Relaxed structures from a DFT study of a free-standing (101) film of 6 cation layers cut from polar orthorhombic (Pca21) Hf0.5Zr0.5O2; polar axis c, Hf and Zr in alternate planes, with 1 × (F⁻ added on the positive face and O replaced by F on the negative face) per 37 Å² cell

They can include metastable forms, forms that only their symmetry keeps from distorting, and reference structures, such as a clean host or a free molecule. Many lattices were held, and may come from another functional. Learned potentials proposed many of the starting structures, and made any amorphous part.

A film (2 F, 6 Hf, 23 O and 6 Zr atoms), relaxed in r2SCAN+rVV10:
37
Lattice="5.0387 0 0 0 7.3042 0 0 0 26.5" pbc="T T F"
F 0.539 0.387 7.005
O 2.645 5.759 8.411
O 2.319 2.13 8.53
Zr 1.414 4.066 8.593
Hf 1.489 0.186 8.679
O 4.592 3.517 8.775
O 0.372 5.929 9.39
O 0.407 1.177 10.229
Zr 3.722 2.249 10.17
O 2.814 0.188 10.358
O 2.241 3.948 10.372
Hf 3.72 5.57 10.375
O 4.626 3.946 11.345
Zr 1.368 0.299 12.001
O 2.732 2.092 12.086
O 4.67 6.549 12.097
O 2.303 5.611 12.182
Hf 1.336 3.718 12.34
O 0.362 1.962 12.97
Zr 3.697 5.739 13.79
O 2.335 0.216 13.863
Hf 3.701 1.802 14.027
O 0.405 4.617 14.022
O 2.779 3.72 14.065
O 4.682 0.048 14.739
Zr 1.432 3.873 15.722
O 2.662 5.735 15.718
O 2.258 1.826 15.791
O 4.77 2.576 15.813
Hf 1.235 7.247 15.987
O 0.363 5.344 16.683
Zr 3.564 1.894 17.329
O 4.93 0.406 17.499
O 2.824 3.829 17.513
O 2.469 0.156 17.721
Hf 3.717 5.835 17.651
F 4.064 5.461 19.495

A film (2 F, 6 Hf, 23 O and 6 Zr atoms), relaxed in r2SCAN+rVV10:
37
Lattice="5.0387 0 0 0 7.3042 0 0 0 25.9" pbc="T T F"
O 1.821 5.978 7.025
F 4.5 1.015 7.421
O 2.067 2.287 7.787
Hf 1.278 0.369 8.03
Zr 1.232 4.317 7.95
O 4.347 3.95 8.187
O 0.496 6.116 9.15
Zr 3.635 2.301 9.355
O 2.769 0.171 9.5
O 2.235 4.051 9.685
O 0.398 1.427 9.763
Hf 3.779 5.585 9.948
O 4.6 3.957 10.794
Zr 1.352 0.311 11.31
O 2.76 2.045 11.327
O 2.301 5.618 11.559
O 4.59 6.663 11.579
Hf 1.354 3.679 11.667
O 0.428 1.96 12.419
O 2.299 0.195 13.215
Zr 3.664 5.72 13.228
Hf 3.693 1.778 13.352
O 2.749 3.676 13.358
O 0.412 4.655 13.364
O 4.602 0.063 14.256
Zr 1.385 3.815 15.032
O 2.253 1.818 15.12
O 4.686 2.685 15.074
O 2.622 5.626 15.064
Hf 1.268 7.26 15.356
O 0.361 5.364 16.112
Zr 3.65 1.828 16.655
O 0.245 0.81 16.901
O 2.773 3.73 16.919
O 2.712 0.022 16.984
Hf 3.662 5.555 17.025
F 4.126 5.406 18.875

A film (2 F, 6 Hf, 23 O and 6 Zr atoms), relaxed in r2SCAN+rVV10:
37
Lattice="5.0387 0 0 0 7.3042 0 0 0 25.8" pbc="T T F"
O 1.857 5.968 6.991
F 4.513 0.998 7.379
O 2.079 2.276 7.75
Zr 1.245 4.307 7.906
Hf 1.291 0.358 7.988
O 4.359 3.928 8.137
O 0.496 6.1 9.085
Zr 3.647 2.297 9.316
O 2.772 0.164 9.471
O 2.244 4.047 9.643
O 0.406 1.414 9.723
Hf 3.786 5.575 9.896
O 4.617 3.945 10.738
Zr 1.36 0.309 11.271
O 2.77 2.055 11.297
O 2.308 5.61 11.524
O 4.608 6.632 11.515
Hf 1.36 3.677 11.632
O 0.427 1.96 12.373
O 2.313 0.215 13.155
Zr 3.674 5.725 13.177
Hf 3.706 1.778 13.315
O 0.412 4.621 13.322
O 2.774 3.684 13.358
O 4.63 0.046 14.116
Zr 1.399 3.848 15.016
O 2.627 5.717 15.039
O 2.241 1.811 15.1
O 4.747 2.57 15.124
Hf 1.212 7.245 15.315
O 0.328 5.326 15.982
Zr 3.545 1.882 16.636
O 4.919 0.399 16.835
O 2.803 3.816 16.824
O 2.456 0.137 17.036
Hf 3.7 5.814 16.974
F 4.072 5.429 18.809
